Relaxed point defects in CdGa4Sb4S (R3m)

Each is one defect in a periodic cell, named by the atoms that it adds and removes. Nearby atoms may have rearranged, and its site needn't be the most stable one. Unless it was free, the lattice is the bulk crystal's, which may come from another functional.

One interstitial O atom (Cd7Ga28OS7Sb28, charge -1, atomic moments summing to 0.6 μB), loosely relaxed in r2SCAN+rVV10:
71
Lattice="-8.5777 -7.4285 0 2.1444 -11.1427 0 0 -2.4762 17.4599" pbc="T T T"
Cd -6.378 -18.519 0.019
Cd -4.361 -14.836 0.026
Cd -6.374 -11.161 0.023
Cd -2.172 -11.077 0.022
Cd -4.332 -7.482 0.023
Cd 0.014 -7.505 0.032
Cd -2.155 -3.697 0.081
S 0.009 -12.218 0.792
S -4.423 -5.023 0.788
S 0.108 -5.031 0.778
S -4.262 -12.381 0.944
S -6.446 -8.696 0.937
S -2.165 -8.643 0.947
S -6.434 -16.098 0.952
O -2.155 -3.695 2.372
Ga 0.004 -12.904 2.995
Ga -3.826 -4.682 2.987
Ga -0.482 -4.678 2.983
Ga -6.43 -16.105 3.299
Ga -4.484 -12.421 3.265
Ga -2.06 -8.807 3.272
Ga -6.348 -8.5 3.251
Sb -6.713 -13.568 4.014
Sb 0.058 -10.148 4.031
Sb -6.263 -5.997 4.024
Sb -4.298 -9.918 4.104
Sb -2.286 -13.542 4.177
Sb -2.153 -6.344 4.16
Sb 0.15 -2.375 4.152
Ga -4.277 -17.322 6.649
Ga -6.45 -13.612 6.638
Ga -4.299 -9.898 6.748
Ga -0.002 -9.91 6.655
Ga -2.181 -13.598 6.801
Ga -2.14 -6.215 6.78
Ga 0.021 -2.448 6.773
Sb -6.419 -18.541 7.626
Sb -4.323 -14.873 7.628
Sb -6.428 -11.169 7.644
Sb 0.026 -7.451 7.627
Sb -2.139 -3.715 7.61
Sb -2.131 -11.118 7.655
Sb -4.303 -7.429 7.653
Ga -6.425 -18.556 10.269
Ga -4.304 -14.858 10.269
Ga -6.436 -11.15 10.284
Ga -2.138 -11.122 10.294
Ga -4.295 -7.429 10.293
Ga 0.004 -7.438 10.271
Ga -2.145 -3.717 10.26
Sb -6.43 -16.101 11.188
Sb -2.143 -16.098 11.169
Sb -4.275 -12.389 11.157
Sb 0.017 -12.392 11.157
Sb -6.429 -8.679 11.171
Sb -2.135 -8.662 11.192
Sb 0.004 -4.968 11.17
Ga -6.447 -16.091 13.833
Ga -2.143 -16.097 13.825
Ga -4.285 -12.379 13.796
Ga 0.001 -12.386 13.81
Ga -6.429 -8.66 13.817
Ga -2.149 -8.649 13.849
Ga -0.01 -4.955 13.827
Sb -4.291 -17.335 14.71
Sb -6.416 -13.617 14.705
Sb -2.143 -13.627 14.706
Sb -4.281 -9.926 14.708
Sb 0 -9.928 14.716
Sb 0.019 -2.482 14.705
Sb -2.14 -6.19 14.757

One interstitial Cl atom (Cd7ClGa28S7Sb28, charge -1), relaxed in r2SCAN+rVV10:
71
Lattice="-8.5777 -7.4285 0 2.1444 -11.1427 0 0 -2.4762 17.4599" pbc="T T T"
Cd -6.338 -11.522 0.024
Cd -2.136 -11.127 0.016
Cd -0.405 -7.354 0.02
Cd -1.821 -3.422 0.018
Cl -6.404 -6.128 0.519
S -6.896 -15.834 0.917
S -6.586 -9.172 0.909
S 0.011 -4.982 0.939
S -3.733 -4.759 0.936
S -4.15 -12.494 0.976
S 0.031 -12.206 0.985
S -2.362 -8.714 0.98
Ga -6.544 -16.047 3.136
Ga -6.466 -8.733 3.136
Ga -4.209 -4.894 3.147
Ga -0.013 -4.945 3.244
Ga -4.28 -12.397 3.29
Ga -0.017 -12.34 3.296
Ga -2.202 -8.672 3.29
Sb -6.438 -6.177 3.877
Sb -6.442 -13.624 4.12
Sb -4.33 -9.924 4.136
Sb -2.141 -6.202 4.131
Sb -0.013 -2.481 4.126
Sb -2.128 -13.628 4.16
Sb -0.023 -9.885 4.155
Ga -4.297 -17.327 6.558
Ga -6.442 -13.611 6.757
Ga -2.151 -13.614 6.796
Ga -4.308 -9.906 6.768
Ga -0.019 -9.905 6.787
Ga -2.146 -6.198 6.765
Ga -0.021 -2.468 6.759
Sb -6.401 -18.561 7.604
Sb -4.294 -14.901 7.605
Sb -4.318 -7.422 7.602
Sb -6.444 -11.148 7.659
Sb -2.156 -11.146 7.676
Sb 0.007 -7.437 7.67
Sb -2.137 -3.73 7.661
Ga -6.418 -18.569 10.256
Ga -4.3 -14.886 10.256
Ga -6.429 -11.133 10.302
Ga -2.155 -11.132 10.315
Ga -4.313 -7.412 10.254
Ga 0.001 -7.429 10.313
Ga -2.13 -3.709 10.299
Sb -6.424 -16.124 11.184
Sb -2.127 -16.097 11.152
Sb -4.284 -12.422 11.151
Sb 0.017 -12.377 11.152
Sb -6.423 -8.668 11.186
Sb -2.162 -8.653 11.168
Sb 0.027 -4.96 11.187
Ga -6.447 -16.098 13.836
Ga -2.128 -16.084 13.791
Ga -4.292 -12.406 13.795
Ga 0.007 -12.361 13.801
Ga -6.426 -8.659 13.845
Ga -2.151 -8.639 13.821
Ga 0.012 -4.951 13.831
Sb -4.253 -17.32 14.694
Sb -6.414 -13.65 14.726
Sb -2.121 -13.625 14.696
Sb -4.272 -9.944 14.681
Sb -0.023 -9.905 14.719
Sb -2.118 -6.172 14.725
Sb 0.002 -2.479 14.702
Cd -3.699 -17.278 17.393
Cd 1.966 -13.303 17.443
Cd -4.558 -10.308 17.406

One interstitial Cl atom (Cd7ClGa28S7Sb28, charge +1), relaxed in r2SCAN+rVV10:
71
Lattice="-8.5777 -7.4285 0 2.1444 -11.1427 0 0 -2.4762 17.4599" pbc="T T T"
Cd -6.469 -11.176 0.038
Cd -4.289 -7.437 0.032
Cd -0.059 -7.422 0.017
Cd 0.01 -0.073 0.009
Cd -4.379 -14.908 0.941
S -0.015 -12.406 0.897
S -6.416 -8.689 0.895
S -2.155 -8.718 0.896
S -0.047 -4.961 0.883
S -6.532 -16.176 0.961
S -4.326 -12.337 1.041
S -4.251 -5.033 1.087
Ga -0.011 -12.397 3.212
Ga -2.147 -8.671 3.206
Ga -6.433 -8.647 3.204
Ga -0.007 -4.939 3.193
Ga -6.491 -16.129 3.294
Ga -4.3 -12.327 3.346
Ga -4.245 -4.99 3.386
Sb 0.022 -2.474 4.043
Sb -6.449 -13.634 4.088
Sb -2.136 -13.627 4.123
Sb -4.284 -9.863 4.129
Sb -0.034 -9.948 4.121
Sb -6.442 -6.206 4.127
Sb -2.079 -6.23 4.13
Ga -6.429 -13.623 6.719
Ga 0.058 -2.452 6.676
Ga -4.281 -17.332 6.765
Ga -2.117 -13.609 6.757
Ga -4.26 -9.883 6.758
Ga 0.005 -9.914 6.76
Ga -2.105 -6.202 6.759
Sb -2.061 -3.702 7.535
Sb -6.409 -18.586 7.617
Sb -4.267 -14.854 7.601
Sb -6.397 -11.16 7.578
Sb -2.122 -11.153 7.643
Sb -4.257 -7.427 7.622
Sb 0.037 -7.447 7.627
Ga -1.987 -3.653 10.145
Ga -4.254 -14.827 10.24
Ga -6.385 -11.189 10.21
Ga -6.407 -18.568 10.255
Ga -2.099 -11.145 10.278
Ga -4.238 -7.425 10.251
Ga 0.009 -7.409 10.253
Sb -1.998 -16.032 10.895
Sb -6.401 -16.086 11.095
Sb -6.387 -8.718 11.06
Sb -4.234 -12.382 11.157
Sb 0.058 -12.387 11.151
Sb -2.098 -8.68 11.152
Sb 0.065 -4.958 11.157
Ga -1.936 -15.992 13.477
Ga -6.537 -16.024 13.748
Ga -6.406 -8.804 13.702
Ga -4.256 -12.362 13.802
Ga 0.01 -12.401 13.796
Ga -2.107 -8.662 13.789
Ga 0.034 -4.951 13.813
Sb -4.239 -17.324 13.884
Sb -2.121 -13.659 14.669
Sb -6.38 -13.614 14.724
Sb -4.235 -9.895 14.714
Sb 0.018 -9.945 14.709
Sb -2.117 -6.198 14.658
Sb 0.023 -2.483 14.703
Cl -3.361 -16.998 16.127
Cd -2.232 -6.196 17.445
Cd -2.166 -13.688 17.453

One interstitial Cl atom (Cd7ClGa28S7Sb28, atomic moments summing to 0.5 μB), loosely relaxed in r2SCAN+rVV10:
71
Lattice="-8.5777 -7.4285 0 2.1444 -11.1427 0 0 -2.4762 17.4599" pbc="T T T"
Cd -6.463 -11.145 0.027
Cd -4.268 -7.456 0.025
Cd -0.046 -7.428 0.01
Cd -4.346 -14.885 0.944
S -0.016 -12.419 0.887
S -6.427 -8.66 0.895
S -2.139 -8.728 0.904
S -0.029 -4.959 0.876
S -6.527 -16.169 0.959
S -4.336 -12.272 1.045
S -4.213 -5.074 1.082
Ga -0.011 -12.403 3.197
Ga -2.148 -8.673 3.21
Ga -6.435 -8.645 3.2
Ga 0.001 -4.943 3.183
Ga -6.488 -16.134 3.283
Ga -4.297 -12.318 3.339
Ga -4.234 -5.003 3.372
Sb 0.022 -2.479 4.045
Sb -6.441 -13.638 4.076
Sb -2.135 -13.635 4.116
Sb -0.032 -9.956 4.122
Sb -4.285 -9.859 4.143
Sb -6.437 -6.206 4.129
Sb -2.071 -6.232 4.138
Ga -6.428 -13.634 6.706
Ga 0.054 -2.454 6.679
Ga -4.283 -17.334 6.768
Ga -2.121 -13.612 6.756
Ga -4.268 -9.881 6.77
Ga 0.002 -9.918 6.759
Ga -2.105 -6.198 6.762
Sb -2.064 -3.7 7.549
Sb -6.414 -18.588 7.624
Sb -4.268 -14.857 7.613
Sb -6.402 -11.173 7.576
Sb -4.256 -7.425 7.636
Sb 0.032 -7.448 7.62
Sb -2.126 -11.155 7.65
Ga -6.387 -11.175 10.21
Ga -1.998 -3.657 10.168
Ga -6.403 -18.558 10.268
Ga -4.256 -14.846 10.257
Ga -2.107 -11.145 10.294
Ga -4.254 -7.419 10.269
Ga 0.01 -7.422 10.25
Sb -1.998 -16.036 10.934
Sb -6.415 -16.08 11.113
Sb -6.395 -8.717 11.085
Sb 0.069 -4.963 11.145
Sb -4.24 -12.393 11.154
Sb 0.057 -12.382 11.154
Sb -2.111 -8.674 11.151
Ga -1.953 -16.007 13.534
Sb -4.235 -17.33 13.675
Ga -6.409 -8.779 13.735
Ga -6.504 -16.038 13.771
Ga -4.248 -12.375 13.802
Ga 0.009 -12.386 13.802
Ga -2.123 -8.663 13.798
Ga 0.047 -4.957 13.808
Sb -2.111 -13.653 14.671
Sb -6.375 -13.611 14.719
Sb -4.25 -9.909 14.71
Sb 0.017 -9.928 14.701
Sb -2.102 -6.195 14.661
Sb 0.022 -2.486 14.69
Cl -3.425 -16.962 16.138
Cd -2.175 -13.697 17.447
Cd -2.237 -6.221 17.441
Cd -0.006 -2.526 17.454

One interstitial N atom (Cd7Ga28NS7Sb28, charge -3), loosely relaxed in r2SCAN+rVV10:
71
Lattice="-8.5777 -7.4285 0 2.1444 -11.1427 0 0 -2.4762 17.4599" pbc="T T T"
Cd -6.334 -18.485 0.05
Cd -4.395 -14.82 0.065
Cd -6.33 -11.185 0.056
Cd -2.174 -11.024 0.052
Cd 0.022 -7.559 0.064
Cd -4.385 -7.517 0.058
Cd -2.144 -3.682 0.075
S 0.221 -5.114 0.748
S 0.023 -12.076 0.758
S -4.53 -5.083 0.756
S -6.427 -16.094 0.994
S -4.218 -12.375 0.977
S -6.469 -8.737 0.977
S -2.192 -8.608 0.975
N -2.147 -3.679 2.247
Ga 0.009 -12.961 2.922
Ga -3.753 -4.619 2.904
Ga -0.55 -4.641 2.906
Ga -4.48 -12.428 3.327
Ga -2.039 -8.809 3.329
Ga -6.376 -8.473 3.325
Ga -6.45 -16.11 3.385
Sb -6.723 -13.572 4.008
Sb 0.072 -10.208 4.003
Sb -6.221 -5.973 4.004
Sb -4.301 -9.921 4.096
Sb -2.163 -6.349 4.145
Sb -2.265 -13.549 4.169
Sb 0.152 -2.407 4.15
Ga -4.286 -17.321 6.623
Ga -6.451 -13.607 6.632
Ga -0.001 -9.906 6.623
Ga -4.301 -9.895 6.738
Ga -2.193 -13.599 6.781
Ga -2.138 -6.213 6.754
Ga 0.013 -2.445 6.76
Sb -6.419 -18.542 7.622
Sb -4.323 -14.877 7.628
Sb -6.431 -11.165 7.639
Sb -2.125 -11.12 7.641
Sb 0.025 -7.453 7.623
Sb -4.3 -7.424 7.64
Sb -2.144 -3.721 7.607
Ga -6.429 -18.554 10.26
Ga -4.31 -14.867 10.262
Ga -6.44 -11.147 10.272
Ga -2.137 -11.117 10.273
Ga -4.297 -7.426 10.275
Ga -0.004 -7.432 10.263
Ga -2.147 -3.72 10.253
Sb -4.274 -12.391 11.138
Sb -6.439 -16.101 11.196
Sb -2.144 -16.1 11.18
Sb 0.015 -12.395 11.156
Sb -6.426 -8.676 11.171
Sb -2.141 -8.662 11.204
Sb 0.005 -4.967 11.185
Ga -6.456 -16.092 13.841
Ga -2.153 -16.091 13.841
Ga -4.287 -12.38 13.769
Ga -0.002 -12.392 13.808
Ga -6.424 -8.654 13.816
Ga -0.002 -4.951 13.847
Ga -2.154 -8.658 13.868
Sb -4.3 -17.332 14.733
Sb -6.402 -13.616 14.724
Sb -2.153 -13.617 14.72
Sb -4.288 -9.941 14.725
Sb -0.002 -9.943 14.735
Sb 0.029 -2.475 14.721
Sb -2.14 -6.189 14.772

One interstitial N atom (Cd7Ga28NS7Sb28, charge -1), loosely relaxed in r2SCAN+rVV10:
71
Lattice="-8.5777 -7.4285 0 2.1444 -11.1427 0 0 -2.4762 17.4599" pbc="T T T"
Cd -4.304 -14.881 0.031
Cd -2.177 -11.155 0.016
Cd -4.379 -7.411 0.028
Cd -2.168 -3.726 0.029
S -6.561 -16.111 0.637
S -6.51 -8.721 0.789
S -4.316 -12.393 0.903
S -0.021 -12.385 0.897
S -2.232 -8.676 0.888
S -0.024 -4.969 0.902
S -4.307 -4.959 0.951
Ga -6.581 -16.508 2.882
Ga -6.82 -8.37 3.071
N -5.126 -17.69 3.185
Ga -0.007 -12.378 3.225
Ga -4.364 -12.317 3.241
Ga -2.308 -8.663 3.211
Ga 0.22 -5.052 3.241
Ga -4.063 -4.86 3.258
Sb -6.285 -13.972 3.981
Sb -4.568 -9.721 4.011
Sb -0.038 -2.541 4.049
Sb -2.129 -13.51 4.071
Sb -0.157 -9.933 4.055
Sb -1.993 -6.2 4.05
Sb -4.089 -16.514 4.506
Ga -6.373 -13.72 6.64
Ga -2.145 -13.635 6.724
Ga -4.317 -9.904 6.652
Ga 0.01 -9.909 6.7
Ga -2.12 -6.21 6.696
Ga 0.018 -2.5 6.69
Ga -4.18 -17.384 6.93
Sb -6.41 -11.227 7.547
Sb -6.407 -18.604 7.586
Sb -2.147 -11.154 7.568
Sb 0.04 -7.453 7.602
Sb -2.121 -3.742 7.595
Sb -4.245 -14.872 7.749
Sb -4.187 -7.506 7.692
Ga -6.434 -18.583 10.236
Ga -6.429 -11.17 10.212
Ga -2.154 -11.136 10.224
Ga 0.024 -7.452 10.25
Ga -2.14 -3.729 10.247
Ga -4.24 -7.452 10.311
Ga -4.263 -14.819 10.362
Sb -0.003 -12.397 11.113
Sb -6.416 -8.696 11.106
Sb 0.017 -4.986 11.116
Sb -6.403 -16.125 11.154
Sb -2.115 -16.119 11.175
Sb -4.273 -12.352 11.191
Sb -2.099 -8.695 11.174
Ga -6.431 -16.122 13.802
Ga -2.142 -16.107 13.817
Ga -4.295 -12.359 13.833
Ga -0.03 -12.389 13.76
Ga -6.446 -8.68 13.76
Ga -2.145 -8.676 13.809
Ga -0.004 -4.98 13.758
Sb -0.014 -2.51 14.602
Sb -4.274 -17.37 14.699
Sb -6.429 -13.65 14.667
Sb -2.144 -13.638 14.699
Sb -4.294 -9.896 14.712
Sb -0.004 -9.933 14.673
Sb -2.127 -6.212 14.705
Cd -0.046 -2.534 17.349
Cd -6.469 -13.683 17.437
Cd -0.143 -9.869 17.428

One interstitial N atom (Cd7Ga28NS7Sb28, charge +1), loosely relaxed in r2SCAN+rVV10:
71
Lattice="-8.5777 -7.4285 0 2.1444 -11.1427 0 0 -2.4762 17.4599" pbc="T T T"
Cd -4.333 -14.842 0.001
Cd -4.298 -7.396 0.007
Cd -0.02 -7.421 0.03
Cd -6.488 -11.102 0.051
Cd 2.114 -11.149 0.196
Cd -2.167 -3.703 0.186
S -6.465 -16.085 0.926
S -4.326 -12.372 0.87
S -6.433 -8.643 0.924
S -2.164 -8.649 0.885
S -4.337 -4.933 0.922
S -0.012 -4.946 0.926
S -0.062 -12.362 0.956
Ga -6.467 -16.074 3.239
Ga -4.315 -12.36 3.187
Ga -6.454 -8.645 3.248
Ga -2.167 -8.63 3.197
Ga -4.332 -4.928 3.238
Ga -0.024 -4.929 3.248
Ga -0.047 -12.364 3.26
Sb -6.438 -13.607 4.077
Sb -2.181 -13.608 4.108
Sb -4.284 -9.896 4.052
Sb -0.028 -9.897 4.074
Sb -6.458 -6.181 4.103
Sb -2.173 -6.174 4.088
Sb -0.024 -2.464 4.103
Ga -4.309 -17.32 6.748
Ga -6.432 -13.61 6.715
Ga -4.266 -9.874 6.684
Ga -0.018 -9.916 6.702
Ga -2.183 -6.172 6.742
Ga -2.173 -13.598 6.755
Ga -0.03 -2.469 6.752
Sb -6.4 -11.127 7.524
Sb -0.006 -7.448 7.526
Sb -6.443 -18.572 7.618
Sb -4.296 -14.859 7.639
Sb -2.146 -11.129 7.635
Sb -4.306 -7.436 7.627
Sb -2.17 -3.713 7.65
Ga -6.334 -11.114 10.133
Ga 0.028 -7.51 10.136
Ga -6.43 -18.582 10.261
Ga -4.28 -14.849 10.283
Ga -2.129 -11.122 10.289
Ga -4.315 -7.438 10.276
Ga -2.182 -3.717 10.318
Sb 0.083 -4.994 10.83
Sb -6.417 -16.112 11.139
Sb -2.121 -8.627 11.13
Sb -2.16 -16.134 11.194
Sb -4.257 -12.375 11.158
Sb 0.02 -12.386 11.169
Sb -6.448 -8.723 11.155
Ga 0.389 -5.128 13.36
Ga -2.392 -16.165 13.831
Ga -6.479 -16.09 13.78
Ga -4.173 -12.252 13.806
Ga -0.088 -12.265 13.794
Ga -6.586 -8.949 13.801
Ga -2.091 -8.383 13.766
N -1.156 -4.331 14.125
Sb -4.498 -17.532 14.697
Sb -2.154 -13.657 14.68
Sb -6.279 -13.593 14.729
Sb -4.222 -9.761 14.692
Sb -0.066 -9.803 14.721
Sb -2.293 -5.919 14.883
Sb -0.32 -2.559 14.884
Cd -2.185 -13.593 17.453

One interstitial N atom (Cd7Ga28NS7Sb28, charge -2, atomic moments summing to 0.6 μB), loosely relaxed in r2SCAN+rVV10:
71
Lattice="-8.5777 -7.4285 0 2.1444 -11.1427 0 0 -2.4762 17.4599" pbc="T T T"
Cd -4.391 -14.812 0.043
Cd -6.333 -11.186 0.036
Cd -2.182 -11.03 0.032
Cd 0.016 -7.555 0.048
Cd -4.368 -7.517 0.036
Cd -8.472 -7.348 0.029
Cd -2.151 -3.675 0.074
S 0.21 -5.107 0.748
S 0.024 -12.06 0.768
S -4.539 -5.088 0.766
S -6.426 -16.096 0.984
S -4.229 -12.377 0.979
S -6.456 -8.732 0.965
S -2.186 -8.617 0.977
N -2.152 -3.67 2.259
Ga 0.011 -12.96 2.905
Ga -3.751 -4.631 2.891
Ga -0.553 -4.639 2.893
Ga -6.42 -16.117 3.341
Ga -4.51 -12.444 3.312
Ga -2.048 -8.826 3.314
Ga -6.331 -8.484 3.288
Sb -6.765 -13.565 4.019
Sb 0.071 -10.199 4.034
Sb -6.224 -5.967 4.028
Sb -4.296 -9.933 4.114
Sb -2.158 -6.355 4.147
Sb -2.293 -13.537 4.18
Sb 0.173 -2.362 4.151
Ga -4.278 -17.321 6.648
Ga -6.453 -13.612 6.64
Ga -0.003 -9.914 6.658
Ga -2.187 -13.596 6.797
Ga -4.301 -9.895 6.756
Ga -2.141 -6.217 6.759
Ga 0.021 -2.439 6.762
Sb -6.416 -18.541 7.634
Sb -4.322 -14.875 7.631
Sb -6.433 -11.168 7.643
Sb 0.021 -7.454 7.627
Sb -2.137 -3.718 7.6
Sb -2.13 -11.12 7.66
Sb -4.298 -7.425 7.654
Ga -6.426 -18.554 10.273
Ga -4.308 -14.864 10.268
Ga -6.444 -11.15 10.282
Ga -2.137 -11.117 10.296
Ga -4.296 -7.427 10.293
Ga -0.004 -7.436 10.271
Ga -2.146 -3.718 10.25
Sb -4.277 -12.391 11.142
Sb -6.437 -16.1 11.193
Sb -2.141 -16.097 11.176
Sb 0.017 -12.397 11.156
Sb -6.426 -8.679 11.171
Sb -2.139 -8.661 11.209
Sb 0 -4.969 11.183
Ga -6.455 -16.091 13.837
Ga -2.149 -16.093 13.836
Ga -4.29 -12.379 13.773
Ga -0.002 -12.394 13.808
Ga -6.424 -8.656 13.815
Ga -0.006 -4.954 13.846
Ga -2.151 -8.657 13.871
Sb -4.298 -17.332 14.719
Sb -6.406 -13.617 14.713
Sb -2.155 -13.62 14.709
Sb -4.286 -9.939 14.715
Sb 0.002 -9.944 14.726
Sb 0.028 -2.477 14.709
Sb -2.142 -6.19 14.772

One interstitial N atom (Cd7Ga28NS7Sb28, atomic moments summing to 0.5 μB), loosely relaxed in r2SCAN+rVV10:
71
Lattice="-8.5777 -7.4285 0 2.1444 -11.1427 0 0 -2.4762 17.4599" pbc="T T T"
Cd -4.307 -14.869 -0.001
Cd -2.153 -11.164 0.003
Cd -4.355 -7.434 0.007
Cd -2.124 -3.733 0.001
S -6.518 -16.12 0.706
S -6.502 -8.736 0.754
S -4.3 -12.397 0.891
S -0.003 -12.406 0.892
S -2.211 -8.686 0.875
S -4.293 -4.958 0.9
S 0.006 -5.005 0.9
Ga -6.511 -16.522 2.952
Ga -6.815 -8.476 3.023
N -5.116 -17.789 3.243
Ga 0.005 -12.414 3.208
Ga -4.368 -12.309 3.209
Ga -2.291 -8.689 3.186
Ga 0.188 -5.115 3.217
Ga -4.003 -4.805 3.162
Sb -6.275 -13.944 4.02
Sb -0.131 -9.95 4.05
Sb -4.549 -9.738 4.003
Sb -2.154 -13.502 4.084
Sb -2.019 -6.226 4.072
Sb -0.033 -2.609 4.054
Sb -3.887 -16.82 4.516
Ga -4.344 -9.874 6.647
Ga -6.408 -13.668 6.674
Ga -2.145 -13.603 6.739
Ga -0.033 -9.886 6.692
Ga -2.144 -6.174 6.717
Ga 0.016 -2.492 6.692
Ga -4.277 -17.283 7.058
Sb -6.468 -18.594 7.585
Sb -6.42 -11.187 7.575
Sb -2.18 -11.12 7.576
Sb 0.013 -7.435 7.601
Sb -2.131 -3.71 7.605
Sb -4.237 -7.457 7.67
Sb -4.267 -14.78 7.778
Ga -6.452 -18.577 10.242
Ga -6.433 -11.161 10.239
Ga -2.167 -11.125 10.234
Ga -4.27 -7.432 10.305
Ga 0.01 -7.437 10.25
Ga -2.146 -3.716 10.255
Ga -4.278 -14.804 10.396
Sb -6.421 -16.116 11.148
Sb -0.018 -12.388 11.113
Sb -6.432 -8.685 11.106
Sb 0.008 -4.974 11.116
Sb -2.122 -16.105 11.172
Sb -4.279 -12.339 11.211
Sb -2.119 -8.676 11.16
Ga -6.44 -16.112 13.794
Ga -2.141 -16.101 13.816
Ga -0.031 -12.384 13.758
Ga -6.448 -8.672 13.759
Ga -2.149 -8.667 13.804
Ga -0.003 -4.967 13.756
Ga -4.293 -12.354 13.851
Sb -0.014 -2.5 14.596
Sb -4.28 -17.359 14.679
Sb -6.434 -13.644 14.654
Sb -2.14 -13.635 14.693
Sb -4.296 -9.885 14.7
Sb -0.005 -9.928 14.661
Sb -2.123 -6.205 14.69
Cd -0.038 -2.519 17.342
Cd -6.454 -13.701 17.413
Cd -0.1 -9.909 17.414

One interstitial Al atom (AlCd7Ga28S7Sb28, charge +3), relaxed in r2SCAN+rVV10:
71
Lattice="-8.5777 -7.4285 0 2.1444 -11.1427 0 0 -2.4762 17.4599" pbc="T T T"
S -0.079 -12.416 0.942
S -4.267 -12.299 0.946
S -2.069 -8.72 0.947
S 0.007 -4.943 0.946
S -6.165 -16.232 0.963
S -6.456 -8.369 0.964
S -4.542 -5.132 0.966
Al -6.437 -6.198 1.574
Ga -6.484 -16.072 3.339
Ga -4.311 -12.363 3.259
Ga -0.016 -12.387 3.255
Ga -6.441 -8.69 3.349
Ga -2.139 -8.655 3.261
Ga -4.279 -4.928 3.342
Ga -0.017 -4.942 3.271
Sb -6.437 -13.602 4.117
Sb -2.159 -13.601 4.115
Sb -4.26 -9.91 4.118
Sb -0.015 -9.936 4.122
Sb -2.134 -6.207 4.118
Sb -0.023 -2.487 4.122
Sb -6.441 -6.197 4.292
Ga -6.452 -13.609 6.766
Ga -2.138 -13.612 6.762
Ga -4.302 -9.908 6.766
Ga -0.012 -9.893 6.77
Ga -2.152 -6.175 6.769
Ga 0.002 -2.484 6.772
Ga -4.299 -17.325 7.037
Sb -6.427 -11.151 7.641
Sb -2.142 -11.149 7.622
Sb -0.001 -7.431 7.62
Sb -2.141 -3.718 7.629
Sb -6.47 -18.602 7.668
Sb -4.286 -14.814 7.657
Sb -4.252 -7.458 7.665
Ga -6.445 -18.579 10.313
Ga -4.291 -14.848 10.297
Ga -6.434 -11.14 10.287
Ga -2.148 -11.14 10.26
Ga -4.287 -7.432 10.311
Ga -0.004 -7.423 10.258
Ga -2.143 -3.71 10.268
Sb -6.432 -16.099 11.117
Sb -2.13 -16.099 11.123
Sb -4.276 -12.385 11.131
Sb -0.008 -12.394 11.132
Sb -2.125 -8.68 11.122
Sb 0.007 -4.965 11.116
Sb -6.426 -8.679 11.151
Ga -6.425 -16.051 13.744
Ga -2.157 -16.071 13.748
Ga -2.11 -8.692 13.747
Ga -0.042 -4.963 13.742
Ga -4.258 -12.377 13.753
Ga -0.021 -12.395 13.756
Ga -6.435 -8.669 13.784
Sb -4.286 -17.332 14.593
Sb -6.428 -13.584 14.605
Sb -4.263 -9.913 14.599
Sb 0.054 -9.927 14.612
Sb -2.17 -6.226 14.604
Sb -0.003 -2.498 14.594
Sb -2.135 -13.631 14.669
Cd -4.236 -17.063 17.288
Cd -6.421 -13.944 17.298
Cd 1.878 -13.706 17.287
Cd -4.078 -10.096 17.296
Cd -0.285 -9.73 17.299
Cd -1.859 -6.026 17.291
Cd -2.141 -13.616 17.404

One interstitial Al atom (AlCd7Ga28S7Sb28, charge +1), relaxed in r2SCAN+rVV10:
71
Lattice="-8.5777 -7.4285 0 2.1444 -11.1427 0 0 -2.4762 17.4599" pbc="T T T"
Cd -2.147 -11.148 0.02
Cd 2.139 -11.147 0.03
Cd -4.288 -7.422 0.021
Cd -2.146 -3.693 0.027
Cd -4.312 -14.871 0.076
Cd -6.417 -11.142 0.05
Cd -0.003 -7.413 0.075
S -6.456 -16.111 0.92
S -4.278 -12.39 0.9
S -0.003 -12.373 0.897
S -6.43 -8.658 0.887
S -2.15 -8.677 0.888
S -4.287 -4.947 0.888
S 0 -4.929 0.9
Ga -6.453 -16.094 3.234
Ga -4.303 -12.379 3.212
Ga -0.019 -12.365 3.215
Ga -6.438 -8.65 3.201
Ga -2.165 -8.67 3.203
Ga -4.303 -4.942 3.206
Ga -0.011 -4.934 3.217
Sb -2.147 -6.202 4.049
Sb -6.44 -13.623 4.079
Sb -2.152 -13.623 4.06
Sb -4.298 -9.914 4.08
Sb -0.013 -9.908 4.088
Sb -6.434 -6.19 4.081
Sb 0.004 -2.464 4.056
Ga -4.294 -17.325 6.729
Ga -6.441 -13.61 6.725
Ga -2.172 -13.602 6.693
Ga -4.3 -9.895 6.73
Ga -0.014 -9.902 6.731
Ga -2.151 -6.201 6.685
Ga 0.011 -2.454 6.69
Sb -2.142 -3.714 7.494
Sb -6.432 -18.575 7.605
Sb -4.286 -14.86 7.611
Sb -2.145 -11.151 7.609
Sb -6.437 -11.146 7.607
Sb -4.282 -7.428 7.605
Sb -0.001 -7.43 7.603
Ga -2.146 -3.717 10.141
Ga -6.431 -18.565 10.248
Ga -2.155 -11.143 10.25
Ga -4.284 -7.431 10.249
Ga -0.007 -7.431 10.248
Ga -4.306 -14.848 10.258
Ga -6.427 -11.117 10.251
Sb -6.436 -16.106 11.145
Sb -4.286 -12.383 11.138
Sb -6.424 -8.659 11.135
Sb -2.136 -8.676 11.133
Sb 0.02 -4.964 11.146
Sb -2.144 -16.106 11.161
Sb 0.009 -12.379 11.156
Al -2.149 -3.736 12.977
Ga -6.457 -16.083 13.781
Ga -4.235 -12.327 13.773
Ga -6.423 -8.703 13.766
Ga -2.18 -8.639 13.767
Ga -2.343 -16.191 13.873
Ga 0.022 -12.226 13.859
Ga 0.147 -5.058 13.855
Sb -6.26 -13.66 14.745
Sb -2.131 -13.628 14.693
Sb -4.273 -9.89 14.71
Sb -2.165 -6.184 14.697
Sb 0.03 -2.516 14.702
Sb -4.45 -17.434 14.775
Sb -0.015 -9.787 14.768
